Relaxed structures: AgCdAlTe3

Films of AgCdAlTe3 with (010) faces were cut to different thicknesses. Each has the bulk's composition, and bare surfaces. Indices refer to the conventional cell of the ordered crystal (Cm). The in-plane lattice was held at the bulk's, and all atoms relaxed.

AgCdAlTe3 (Cm), relaxed in r2SCAN+D4:
{"group": "Cm", "cell": {"a": 14.848, "b": 4.432, "c": 6.443, "beta": 115.7}, "sites": [["Ag", "2a", 0.0004, 0, 0.9976], ["Al", "2a", 0.1601, 0.5, 0.6396], ["Cd", "2a", 0.3288, 0, 0.3229], ["Te", "2a", 0.0023, 0.5, 0.2543], ["Te", "2a", 0.1609, 0, 0.8803], ["Te", "2a", 0.3245, 0.5, 0.5871]]}

The (010) surface of AgCdAlTe3 (Cm), 4.4 Å film, relaxed in HSE06:
12
Lattice="13.4536 -0.0019 0 -0.0047 6.4796 0 0 0 15.2164" pbc="T T F"
Te 13.378 1.906 6.146
Te 9.112 1.904 6.282
Te 4.572 1.625 6.394
Al 11.282 2.924 7.192
Cd 2.247 2.921 7.286
Ag 6.796 2.999 7.369
Ag 0.067 6.24 7.848
Cd 8.972 6.16 7.93
Al 4.553 6.165 8.025
Te 11.296 4.864 8.823
Te 2.383 5.144 8.934
Te 6.649 5.147 9.07

The (010) surface of AgCdAlTe3 (Cm), 4.4 Å film, relaxed in PBEsol:
12
Lattice="13.308 0 0 -0.0037 6.3725 0 0 0 15.2164" pbc="T T F"
Te 13.241 1.851 6.093
Te 8.968 1.874 6.304
Te 4.561 1.632 6.388
Al 11.166 2.866 7.199
Cd 2.216 2.853 7.27
Ag 6.723 2.974 7.4
Ag 0.067 6.16 7.816
Cd 8.868 6.04 7.947
Al 4.51 6.053 8.017
Te 11.213 4.818 8.829
Te 2.312 5.06 8.913
Te 6.585 5.037 9.123

The (010) surface of AgCdAlTe3 (Cm), 4.4 Å film, relaxed in r2SCAN:
12
Lattice="13.4383 0.0003 0 -0.0036 6.47 0 0 0 15.2164" pbc="T T F"
Te 13.364 1.904 6.113
Te 9.084 1.905 6.285
Te 4.583 1.633 6.416
Al 11.27 2.917 7.178
Cd 2.235 2.904 7.292
Ag 6.8 3.003 7.404
Ag 0.079 6.238 7.812
Cd 8.952 6.139 7.924
Al 4.549 6.152 8.038
Te 11.3 4.869 8.8
Te 2.363 5.14 8.932
Te 6.643 5.139 9.104

The (010) surface of AgCdAlTe3 (Cm), 4.4 Å film, relaxed in r2SCAN+D4:
12
Lattice="13.3787 0.0013 0 -0.0031 6.443 0 0 0 15.2164" pbc="T T F"
Te 13.31 1.898 6.091
Te 9.037 1.896 6.268
Te 4.565 1.62 6.415
Al 11.221 2.904 7.166
Cd 2.224 2.893 7.297
Ag 6.77 2.999 7.411
Ag 0.079 6.22 7.805
Cd 8.912 6.116 7.919
Al 4.53 6.125 8.05
Te 11.252 4.842 8.801
Te 2.346 5.117 8.948
Te 6.62 5.118 9.125

The (010) surface of AgCdAlTe3 (Cm), 6.6 Å film, relaxed in HSE06:
18
Lattice="13.4536 -0.0019 0 -0.0047 6.4796 0 0 0 17.4327" pbc="T T F"
Te 13.407 1.711 6.168
Te 9.178 1.643 6.251
Te 4.529 1.403 6.436
Al 11.289 2.806 7.019
Ag 6.795 2.877 7.047
Cd 2.337 2.983 6.969
Al 4.546 0.125 8.716
Cd 8.868 0.304 8.716
Ag 13.45 0.534 8.716
Te 11.306 4.79 8.716
Te 6.668 5.065 8.716
Te 2.253 5.176 8.716
Al 11.289 2.806 10.414
Ag 6.795 2.877 10.386
Cd 2.337 2.983 10.464
Te 4.529 1.403 10.997
Te 9.178 1.643 11.182
Te 13.407 1.711 11.265

The (010) surface of AgCdAlTe3 (Cm), 6.6 Å film, relaxed in PBEsol:
18
Lattice="13.308 0 0 -0.0037 6.3725 0 0 0 17.4327" pbc="T T F"
Te 13.3 1.654 6.167
Te 9.087 1.592 6.26
Te 4.499 1.41 6.439
Cd 2.315 2.951 7.039
Al 11.197 2.731 7.104
Ag 6.773 2.73 7.168
Al 4.475 0.132 8.716
Cd 8.738 0.316 8.716
Ag 13.18 0.656 8.716
Te 11.183 4.796 8.716
Te 6.584 4.947 8.716
Te 2.126 5.167 8.716
Ag 6.773 2.73 10.264
Al 11.197 2.731 10.328
Cd 2.315 2.951 10.394
Te 4.499 1.41 10.994
Te 9.087 1.592 11.173
Te 13.3 1.654 11.266

The (010) surface of AgCdAlTe3 (Cm), 6.6 Å film, relaxed in r2SCAN:
18
Lattice="13.4383 0.0003 0 -0.0036 6.47 0 0 0 17.4327" pbc="T T F"
Te 13.4 1.709 6.147
Te 9.173 1.635 6.244
Te 4.529 1.409 6.44
Al 11.284 2.796 7.035
Cd 2.334 2.976 7.002
Ag 6.811 2.805 7.146
Al 4.525 0.116 8.716
Cd 8.841 0.322 8.716
Ag 13.418 0.647 8.716
Te 11.298 4.798 8.716
Te 6.656 5.055 8.716
Te 2.207 5.196 8.716
Ag 6.811 2.805 10.287
Al 11.284 2.796 10.398
Cd 2.334 2.976 10.431
Te 4.529 1.409 10.993
Te 9.173 1.635 11.189
Te 13.4 1.709 11.286

The (010) surface of AgCdAlTe3 (Cm), 6.6 Å film, relaxed in r2SCAN+D4:
18
Lattice="13.3787 0.0013 0 -0.0031 6.443 0 0 0 17.4327" pbc="T T F"
Te 13.345 1.698 6.145
Te 9.132 1.621 6.241
Te 4.51 1.398 6.436
Al 11.235 2.785 7.037
Cd 2.327 2.972 7.003
Ag 6.783 2.794 7.148
Al 4.502 0.119 8.716
Cd 8.81 0.319 8.716
Ag 13.34 0.655 8.716
Te 11.249 4.787 8.716
Te 6.627 5.033 8.716
Te 2.187 5.181 8.716
Ag 6.783 2.794 10.284
Al 11.235 2.785 10.395
Cd 2.327 2.972 10.429
Te 4.51 1.398 10.996
Te 9.132 1.621 11.191
Te 13.345 1.698 11.288

The (010) surface of AgCdAlTe3 (Cm), 8.9 Å film, relaxed in HSE06:
24
Lattice="13.4536 -0.0019 0 -0.0047 6.4796 0 0 0 19.6491" pbc="T T F"
Te 13.377 1.784 6.084
Te 9.213 1.664 6.236
Te 4.546 1.386 6.405
Ag 6.824 2.813 7.058
Cd 2.302 2.86 7.07
Al 11.303 2.786 7.153
Ag 13.439 0.284 8.453
Al 4.566 0.003 8.581
Cd 8.935 0.147 8.577
Te 2.311 5.086 8.742
Te 11.287 4.781 8.834
Te 6.67 4.965 8.769
Te 4.562 1.542 10.815
Te 13.399 1.724 10.88
Te 9.041 1.845 10.907
Al 11.29 3.242 11.068
Cd 2.206 3.388 11.072
Ag 6.71 3.524 11.197
Al 4.574 6.027 12.496
Ag 0.095 6.054 12.591
Cd 9.027 6.098 12.579
Te 11.271 4.625 13.244
Te 2.484 4.905 13.413
Te 6.647 5.025 13.565

The (010) surface of AgCdAlTe3 (Cm), 8.9 Å film, relaxed in PBEsol:
24
Lattice="13.308 0 0 -0.0037 6.3725 0 0 0 19.6491" pbc="T T F"
Te 13.295 1.772 6.007
Te 4.549 1.412 6.379
Te 9.16 1.541 6.355
Cd 2.31 2.853 7.077
Ag 6.832 2.658 7.181
Al 11.278 2.6 7.337
Ag 13.151 0.434 8.384
Al 4.49 0.041 8.564
Cd 8.785 0.133 8.716
Te 2.174 5.095 8.689
Te 6.551 4.821 8.8
Te 11.178 4.741 8.862
Te 4.525 1.555 10.787
Te 13.207 1.635 10.849
Cd 2.13 3.319 10.933
Te 8.83 1.908 10.96
Al 11.142 3.228 11.085
Ag 6.495 3.62 11.265
Al 4.622 5.786 12.313
Ag 0.176 5.844 12.468
Cd 8.962 6.039 12.572
Te 11.201 4.598 13.27
Te 2.504 4.727 13.294
Te 6.639 4.958 13.642

The (010) surface of AgCdAlTe3 (Cm), 8.9 Å film, relaxed in r2SCAN:
24
Lattice="13.4383 0.0003 0 -0.0036 6.47 0 0 0 19.6491" pbc="T T F"
Te 13.375 1.791 6.049
Te 9.205 1.647 6.239
Te 4.551 1.39 6.411
Cd 2.3 2.845 7.101
Ag 6.838 2.753 7.127
Al 11.303 2.767 7.156
Ag 13.403 0.349 8.433
Al 4.555 0.007 8.59
Cd 8.917 0.154 8.595
Te 2.281 5.1 8.736
Te 11.285 4.785 8.822
Te 6.659 4.945 8.77
Te 4.567 1.549 10.827
Te 13.38 1.711 10.879
Te 9.002 1.865 10.913
Al 11.272 3.242 11.059
Cd 2.196 3.388 11.054
Ag 6.682 3.584 11.217
Ag 0.117 5.988 12.522
Al 4.583 6.002 12.493
Cd 9.017 6.08 12.548
Te 11.268 4.625 13.238
Te 2.484 4.882 13.41
Te 6.654 5.026 13.6

The (010) surface of AgCdAlTe3 (Cm), 8.9 Å film, relaxed in r2SCAN+D4:
24
Lattice="13.3787 0.0013 0 -0.0031 6.443 0 0 0 19.6491" pbc="T T F"
Te 13.325 1.788 6.037
Te 9.166 1.63 6.242
Te 4.533 1.381 6.412
Ag 6.813 2.737 7.147
Cd 2.293 2.841 7.112
Al 11.259 2.748 7.163
Ag 13.328 0.359 8.419
Al 4.532 0.011 8.594
Cd 8.878 0.149 8.6
Te 2.26 5.088 8.745
Te 11.237 4.768 8.823
Te 6.627 4.921 8.784
Te 4.549 1.546 10.826
Te 13.318 1.7 10.865
Te 8.951 1.867 10.904
Cd 2.187 3.37 11.049
Al 11.22 3.233 11.055
Ag 6.637 3.58 11.23
Ag 0.123 5.958 12.503
Al 4.569 5.969 12.486
Cd 8.981 6.063 12.537
Te 11.221 4.603 13.237
Te 2.475 4.851 13.407
Te 6.634 5.008 13.612

The (010) surface of AgCdAlTe3 (Cm), 11.1 Å film, relaxed in HSE06:
30
Lattice="13.4536 -0.0019 0 -0.0047 6.4796 0 0 0 21.8654" pbc="T T F"
Te 13.396 1.744 6.084
Te 9.217 1.625 6.231
Te 4.545 1.346 6.473
Ag 6.829 2.787 7.022
Cd 2.32 2.857 7.042
Al 11.311 2.742 7.12
Ag 13.436 0.295 8.479
Cd 8.932 0.113 8.585
Te 6.67 4.963 8.683
Te 2.289 5.088 8.696
Al 4.554 6.474 8.682
Te 11.3 4.765 8.777
Te 4.522 1.495 10.933
Te 9.121 1.734 10.933
Te 13.392 1.688 10.933
Al 11.289 3.198 10.933
Cd 2.265 3.341 10.933
Ag 6.739 3.305 10.933
Te 11.3 4.765 13.089
Te 6.67 4.963 13.182
Te 2.289 5.088 13.169
Al 4.554 6.474 13.184
Cd 8.932 0.113 13.28
Ag 13.436 0.295 13.387
Al 11.311 2.742 14.746
Ag 6.829 2.787 14.843
Cd 2.32 2.857 14.824
Te 4.545 1.346 15.392
Te 9.217 1.625 15.634
Te 13.396 1.744 15.781

The (010) surface of AgCdAlTe3 (Cm), 11.1 Å film, relaxed in PBEsol:
30
Lattice="13.308 0 0 -0.0037 6.3725 0 0 0 21.8654" pbc="T T F"
Te 0.009 1.69 6.07
Te 9.138 1.561 6.274
Te 4.532 1.35 6.496
Cd 2.316 2.821 7.126
Ag 6.819 2.649 7.154
Al 11.254 2.597 7.246
Ag 13.197 0.398 8.475
Cd 8.812 0.1 8.617
Al 4.489 0.003 8.705
Te 6.587 4.836 8.715
Te 2.172 5.065 8.717
Te 11.193 4.736 8.773
Te 4.466 1.527 10.933
Te 13.237 1.648 10.933
Te 8.991 1.714 10.933
Ag 6.665 3.23 10.933
Al 11.153 3.198 10.933
Cd 2.214 3.325 10.933
Te 11.193 4.736 13.092
Te 2.172 5.065 13.149
Al 4.489 0.003 13.16
Cd 8.812 0.1 13.249
Te 6.587 4.836 13.15
Ag 13.197 0.398 13.39
Al 11.254 2.597 14.619
Ag 6.819 2.649 14.712
Cd 2.316 2.821 14.739
Te 4.532 1.35 15.369
Te 9.138 1.561 15.591
Te 0.009 1.69 15.796

The (010) surface of AgCdAlTe3 (Cm), 11.1 Å film, relaxed in r2SCAN:
30
Lattice="13.4383 0.0003 0 -0.0036 6.47 0 0 0 21.8654" pbc="T T F"
Te 13.398 1.748 6.054
Te 9.209 1.615 6.234
Te 4.553 1.352 6.479
Ag 6.847 2.724 7.118
Al 11.314 2.72 7.129
Cd 2.321 2.842 7.08
Ag 13.398 0.36 8.461
Cd 8.917 0.112 8.591
Te 6.66 4.947 8.695
Te 2.255 5.101 8.697
Al 4.54 6.461 8.685
Te 11.3 4.769 8.766
Te 4.512 1.506 10.933
Te 9.104 1.738 10.933
Te 13.373 1.682 10.933
Al 11.274 3.211 10.933
Cd 2.254 3.348 10.933
Ag 6.728 3.284 10.933
Te 11.3 4.769 13.099
Te 6.66 4.947 13.17
Te 2.255 5.101 13.169
Al 4.54 6.461 13.181
Cd 8.917 0.112 13.274
Ag 13.398 0.36 13.405
Ag 6.847 2.724 14.748
Al 11.314 2.72 14.737
Cd 2.321 2.842 14.785
Te 4.553 1.352 15.386
Te 9.209 1.615 15.632
Te 13.398 1.748 15.812

The (010) surface of AgCdAlTe3 (Cm), 11.1 Å film, relaxed in r2SCAN+D4:
30
Lattice="13.3787 0.0013 0 -0.0031 6.443 0 0 0 21.8654" pbc="T T F"
Te 13.346 1.74 6.053
Te 9.168 1.603 6.241
Te 4.535 1.341 6.485
Ag 6.82 2.709 7.145
Al 11.269 2.702 7.141
Cd 2.315 2.836 7.095
Ag 13.327 0.372 8.463
Cd 8.882 0.11 8.599
Te 6.63 4.926 8.712
Te 2.234 5.086 8.708
Al 4.517 6.436 8.693
Te 11.253 4.754 8.771
Te 4.488 1.504 10.933
Te 9.066 1.729 10.933
Te 13.313 1.672 10.933
Al 11.224 3.205 10.933
Cd 2.242 3.336 10.933
Ag 6.7 3.257 10.933
Te 11.253 4.754 13.094
Te 6.63 4.926 13.153
Te 2.234 5.086 13.157
Al 4.517 6.436 13.173
Cd 8.882 0.11 13.267
Ag 13.327 0.372 13.402
Ag 6.82 2.709 14.72
Al 11.269 2.702 14.724
Cd 2.315 2.836 14.77
Te 4.535 1.341 15.38
Te 9.168 1.603 15.624
Te 13.346 1.74 15.813
